Relaxed surfaces of PrGeBi (Cmcm)

Miller indices refer to the conventional cell with roughly a = 4.6 Å, b = 17.3 Å, c = 4.2 Å. A slab's termination, or an adsorbate's site, needn't be the most stable one. Unless it was free, the lattice is the bulk crystal's, which may come from another functional.

A (010) slab (2 Bi, 2 Ge and 2 Pr atoms), relaxed in RPBE with the first 3 atoms held:
6
Lattice="4.2695 0 0 0 4.6059 0 0 0 21.6908" pbc="T T F"
Pr 1.067 0 6.801
Ge 3.202 2.303 7.288
Ge 1.067 2.303 9.038
Pr 3.202 0 9.898
Bi 3.202 2.303 12.386
Bi 1.067 0 12.815

A (010) slab with H added as an adsorbate (4 Bi, 4 Ge, 1 H and 4 Pr atoms), relaxed in RPBE with the first 6 atoms held:
13
Lattice="4.2695 4.6059 0 -4.2695 4.6059 0 0 0 21.6908" pbc="T T F"
Bi -3.202 4.606 6.375
Bi 1.067 4.606 6.375
Bi -1.067 2.303 6.805
Bi -1.067 6.909 6.805
Pr -1.067 4.606 9.293
Pr 3.202 4.606 9.293
Ge 1.067 2.303 10.138
Ge 1.067 6.909 10.138
Ge -1.067 2.206 11.829
Ge -1.067 7.006 11.829
Pr -2.988 4.606 12.516
Pr 0.853 4.606 12.516
H -1.067 4.606 13.856

A (010) slab with H added as an adsorbate (4 Bi, 4 Ge, 1 H and 4 Pr atoms), relaxed in RPBE with the first 6 atoms held:
13
Lattice="4.2695 4.6059 0 -4.2695 4.6059 0 0 0 21.6908" pbc="T T F"
Bi -3.202 4.606 6.375
Bi 1.067 4.606 6.375
Bi -1.067 2.303 6.805
Bi -1.067 6.909 6.805
Pr -1.067 4.606 9.293
Pr 3.202 4.606 9.293
Ge 1.067 2.297 10.142
Ge 1.067 6.914 10.143
Ge -1.069 2.302 11.854
Ge -1.066 6.908 11.854
Pr 1.067 4.603 12.405
Pr -3.202 4.603 12.615
H -3.202 4.643 14.745

A (010) slab with OH added as an adsorbate (4 Bi, 4 Ge, 1 H, 1 O and 4 Pr atoms), relaxed in RPBE with the first 6 atoms held:
14
Lattice="4.2695 4.6059 0 -4.2695 4.6059 0 0 0 21.6908" pbc="T T F"
Bi -3.202 4.606 6.375
Bi 1.067 4.606 6.375
Bi -1.067 2.303 6.805
Bi -1.067 6.909 6.805
Pr -1.067 4.606 9.293
Pr 3.202 4.606 9.293
Ge 1.07 2.302 10.124
Ge 1.065 6.908 10.124
Ge -1.067 2.418 11.792
Ge -1.067 6.782 11.803
Pr -3.452 4.586 12.549
Pr 1.318 4.587 12.549
O 3.202 4.641 14.166
H 3.203 5.493 14.637

A (010) slab with OH added as an adsorbate (4 Bi, 4 Ge, 1 H, 1 O and 4 Pr atoms), relaxed in RPBE with the first 6 atoms held:
14
Lattice="4.2695 4.6059 0 -4.2695 4.6059 0 0 0 21.6908" pbc="T T F"
Bi -3.202 4.606 6.375
Bi 1.067 4.606 6.375
Bi -1.067 2.303 6.805
Bi -1.067 6.909 6.805
Pr -1.067 4.606 9.293
Pr 3.202 4.606 9.293
Ge 1.067 2.291 10.14
Ge 1.067 6.92 10.14
Ge -1.068 2.302 11.847
Ge -1.068 6.91 11.847
Pr 1.068 4.606 12.365
Pr -3.201 4.606 12.683
O -3.201 4.606 14.849
H -3.272 4.606 15.811

A (010) slab with N added as an adsorbate (4 Bi, 4 Ge, 1 N and 4 Pr atoms), relaxed in RPBE with the first 6 atoms held:
13
Lattice="4.2695 4.6059 0 -4.2695 4.6059 0 0 0 21.6908" pbc="T T F"
Bi -3.202 4.606 6.375
Bi 1.067 4.606 6.375
Bi -1.067 2.303 6.805
Bi -1.067 6.909 6.805
Pr -1.067 4.606 9.293
Pr 3.202 4.606 9.293
Ge 0.943 2.338 10.324
Ge 1.191 6.944 10.324
Ge -1.067 6.957 11.778
Ge -1.067 2.654 12.45
Pr -3.394 4.775 12.563
Pr 1.26 4.775 12.563
N 3.202 5.664 13.454

A (010) slab (4 Bi, 4 Ge and 4 Pr atoms), relaxed in RPBE with the first 6 atoms held:
12
Lattice="4.2695 4.6059 0 -4.2695 4.6059 0 0 0 21.6908" pbc="T T F"
Bi -3.202 4.606 6.375
Bi 1.067 4.606 6.375
Bi -1.067 2.303 6.805
Bi -1.067 6.909 6.805
Pr -1.067 4.606 9.293
Pr 3.202 4.606 9.293
Ge 1.073 2.3 10.178
Ge 1.062 6.906 10.178
Ge -1.067 2.296 11.899
Ge -1.067 6.905 11.918
Pr -3.2 4.599 12.381
Pr 1.065 4.599 12.381

A (021) slab (8 Bi, 8 Ge and 8 Pr atoms), relaxed in r2SCAN+rVV10:
24
Lattice="4.5217 0 0 2.2609 9.6435 0 0 0 29.4399" pbc="T T F"
Bi 4.522 2.544 7.752
Ge 4.522 6.861 8.104
Pr 2.261 8.797 8.868
Pr 2.261 4.995 9.307
Bi 2.261 1.703 9.631
Ge 4.522 7.133 10.546
Ge 4.522 4.805 11.593
Bi 4.522 0.765 11.833
Pr 2.261 7.071 12.715
Pr 2.261 3.134 13.017
Bi 4.522 9.489 13.662
Ge 4.522 5.337 14.138
Ge 4.522 3.062 15.302
Bi 2.261 8.554 15.778
Pr 2.261 5.266 16.423
Pr 2.261 1.329 16.724
Bi 4.522 7.635 17.607
Ge 4.522 3.595 17.847
Ge 4.522 1.267 18.894
Bi 2.261 6.697 19.809
Pr 2.261 3.405 20.133
Pr 4.522 9.246 20.571
Ge 4.522 1.539 21.336
Bi 4.522 5.856 21.688

A (010) slab (4 Bi, 4 Ge and 4 Pr atoms), relaxed in r2SCAN+rVV10 with the first 4 atoms held:
12
Lattice="4.1831 0 0 0 4.5217 0 0 0 30.3223" pbc="T T F"
Bi 3.137 2.261 13.764
Bi 1.046 0 13.853
Pr 1.046 2.261 16.469
Ge 3.137 0 17.36
Pr 1.046 0 7.998
Ge 3.137 2.261 8.567
Ge 1.046 2.261 10.218
Pr 3.137 0 11.166
Ge 1.046 0 18.955
Pr 3.137 2.261 19.821
Bi 3.137 0 22.238
Bi 1.046 2.261 22.895

A (111) slab (10 Bi, 10 Ge and 10 Pr atoms), relaxed in r2SCAN+rVV10:
30
Lattice="6.1599 0 0 -1.6596 8.8236 0 0 0 30.6947" pbc="T T F"
Bi 5.541 1.904 7.772
Ge 4.283 8.329 8.846
Pr 2.638 0.726 9.045
Ge 2.538 6.998 10.038
Pr -0.419 6.068 10.082
Bi 4.36 3.149 10.547
Bi 1.287 3.248 10.635
Pr 5.941 0.398 11.931
Ge 1.211 8.339 11.857
Pr 2.854 5.636 12.832
Ge -0.225 6.527 13.029
Bi 1.42 2.757 13.737
Bi 4.514 2.817 13.821
Ge 4.505 7.858 14.751
Pr 1.414 8.776 14.903
Pr 0.022 5.131 15.791
Ge 3.09 6.049 15.944
Bi 4.74 2.266 16.874
Bi 1.675 2.326 16.958
Ge 1.661 7.381 17.666
Pr -1.419 8.271 17.863
Pr 3.314 4.686 18.764
Ge 0.224 5.568 18.838
Bi 1.808 1.835 20.06
Bi 4.894 1.934 20.147
Pr 1.854 7.84 20.613
Ge -1.103 6.909 20.657
Pr 0.457 4.358 21.65
Ge 3.312 5.579 21.849
Bi 3.714 3.18 22.923

A (130) slab (8 Bi, 8 Ge and 8 Pr atoms), relaxed in r2SCAN+rVV10:
24
Lattice="4.1831 0 0 0 11.0228 0 0 0 28.0904" pbc="T T F"
Bi 1.046 0.871 7.429
Pr 1.046 4.445 8.291
Ge 1.046 7.58 8.325
Ge 3.137 6.443 9.35
Bi 3.137 2.007 9.361
Pr 3.137 9.727 9.428
Bi 1.046 3.507 11.361
Pr 1.046 7.076 11.633
Ge 1.046 10.401 11.756
Ge 3.137 9.169 12.752
Pr 3.137 1.43 13
Bi 3.137 4.868 13.146
Bi 1.046 6.368 14.944
Pr 1.046 9.806 15.091
Ge 1.046 2.067 15.339
Ge 3.137 0.835 16.335
Pr 3.137 4.16 16.458
Bi 3.137 7.729 16.729
Pr 1.046 1.508 18.662
Ge 1.046 4.793 18.741
Bi 1.046 9.229 18.729
Ge 3.137 3.656 19.765
Pr 3.137 6.791 19.799
Bi 3.137 10.364 20.661

A (131) slab (10 Bi, 10 Ge and 10 Pr atoms), relaxed in r2SCAN+rVV10:
30
Lattice="6.1599 0 0 1.1811 9.8343 0 0 0 27.0258" pbc="T T F"
Bi 4.465 1.202 7.627
Ge 4.173 6.968 7.942
Bi 1.37 1.27 8.006
Pr 5.754 4.254 8.21
Pr 1.097 7.899 8.318
Ge 2.671 5.09 8.534
Ge 1.233 5.782 10.612
Bi 5.703 9.795 10.566
Pr 2.877 2.873 10.677
Bi 2.62 9.648 10.719
Pr 4.276 6.605 11.018
Ge 5.95 3.72 11.189
Ge 4.502 4.411 13.24
Pr 6.183 1.506 13.337
Bi 5.929 8.309 13.366
Pr 1.413 5.219 13.689
Bi 2.847 8.25 13.66
Ge 3.094 2.314 13.786
Ge 1.645 3.005 15.837
Pr 3.32 0.12 16.008
Pr 4.718 3.852 16.348
Bi 6.156 6.911 16.307
Ge 0.202 0.943 16.414
Bi 3.074 6.764 16.46
Ge 4.925 1.635 18.492
Pr 1.519 8.661 18.708
Pr 1.841 2.471 18.815
Bi 6.225 5.455 19.02
Ge 4.603 9.591 19.084
Bi 3.13 5.523 19.399

A (041) slab (10 Bi, 10 Ge and 10 Pr atoms), relaxed in r2SCAN+rVV10:
30
Lattice="4.5217 0 0 2.2609 12.0621 0 0 0 30.2203" pbc="T T F"
Ge 4.522 4.898 8.137
Bi 4.522 11.735 8.058
Pr 2.26 2.884 8.857
Bi 2.262 10.229 9.374
Pr 2.262 6.574 9.458
Ge 4.521 4.529 10.591
Ge 4.522 1.986 10.885
Bi 4.523 8.648 11.148
Pr 4.522 11.97 11.591
Pr 2.261 3.806 12.616
Bi 2.26 7.318 12.743
Ge 4.521 1.665 13.439
Ge 2.262 11.197 13.808
Bi 4.522 5.718 14.336
Pr 4.522 9.135 14.663
Pr 2.26 0.938 15.557
Bi 2.26 4.355 15.885
Ge 2.26 10.938 16.413
Ge 2.262 8.408 16.781
Bi 4.522 2.756 17.478
Pr 4.521 6.267 17.604
Pr 4.521 10.165 18.629
Bi 2.26 1.425 19.072
Ge 2.26 8.087 19.336
Ge 2.261 5.544 19.63
Pr 4.521 3.499 20.762
Bi 2.26 11.906 20.846
Pr 4.522 7.19 21.363
Ge 2.26 5.176 22.083
Bi 4.521 10.401 22.162

A (151) slab (10 Bi, 10 Ge and 10 Pr atoms), relaxed in r2SCAN+rVV10:
30
Lattice="6.1599 0 0 -2.138 11.5944 0 0 0 27.1253" pbc="T T F"
Bi 3.813 10.58 7.65
Pr 2.838 0.374 8.54
Ge 1.414 3.106 8.997
Ge 5.888 1.335 9.073
Pr 4.362 4.038 9.581
Bi 2.718 7.168 9.811
Bi -0.371 7.307 9.944
Pr 4.01 10.135 10.856
Ge 4.525 1.396 11.285
Ge 0.942 10.862 11.345
Pr 1.417 2.131 11.91
Bi -0.265 5.239 12.254
Bi 2.817 5.27 12.284
Pr 1.217 8.185 12.912
Ge -0.465 11.065 13.502
Ge 4.263 8.883 13.624
Pr 4.718 0.168 14.214
Bi 3.119 3.083 14.842
Bi 0.041 3.114 14.871
Pr 4.519 6.222 15.215
Ge 1.411 6.957 15.84
Ge 2.856 9.086 15.781
Pr -0.212 9.812 16.269
Bi 0.146 1.046 17.181
Bi 3.218 1.185 17.314
Pr 1.574 4.315 17.544
Ge 4.522 5.247 18.128
Ge 0.048 7.018 18.052
Pr 3.098 7.979 18.586
Bi -0.015 9.367 19.475

A (010) slab (8 Bi, 8 Ge and 8 Pr atoms), relaxed in r2SCAN+rVV10:
24
Lattice="4.1831 0 0 0 9.0434 0 0 0 33.0276" pbc="T T F"
Bi 3.137 0.282 7.678
Bi 1.046 2.33 8.066
Pr 1.046 0.053 10.518
Pr 1.046 4.453 10.629
Ge 3.137 2.276 11.341
Ge 3.137 6.733 11.296
Ge 1.046 6.777 12.899
Ge 1.046 2.279 12.968
Pr 3.137 0.014 13.829
Pr 3.137 4.497 13.884
Bi 1.046 0.002 16.521
Bi 3.137 2.259 16.507
Bi 3.137 6.786 16.462
Bi 1.046 4.519 16.566
Pr 1.046 6.807 19.144
Pr 1.046 2.247 19.199
Ge 3.137 4.528 20.128
Ge 3.137 9.026 20.059
Ge 1.046 4.572 21.732
Ge 1.046 9.028 21.687
Pr 3.137 6.851 22.399
Pr 3.137 2.208 22.51
Bi 3.137 8.974 24.962
Bi 1.046 1.978 25.35
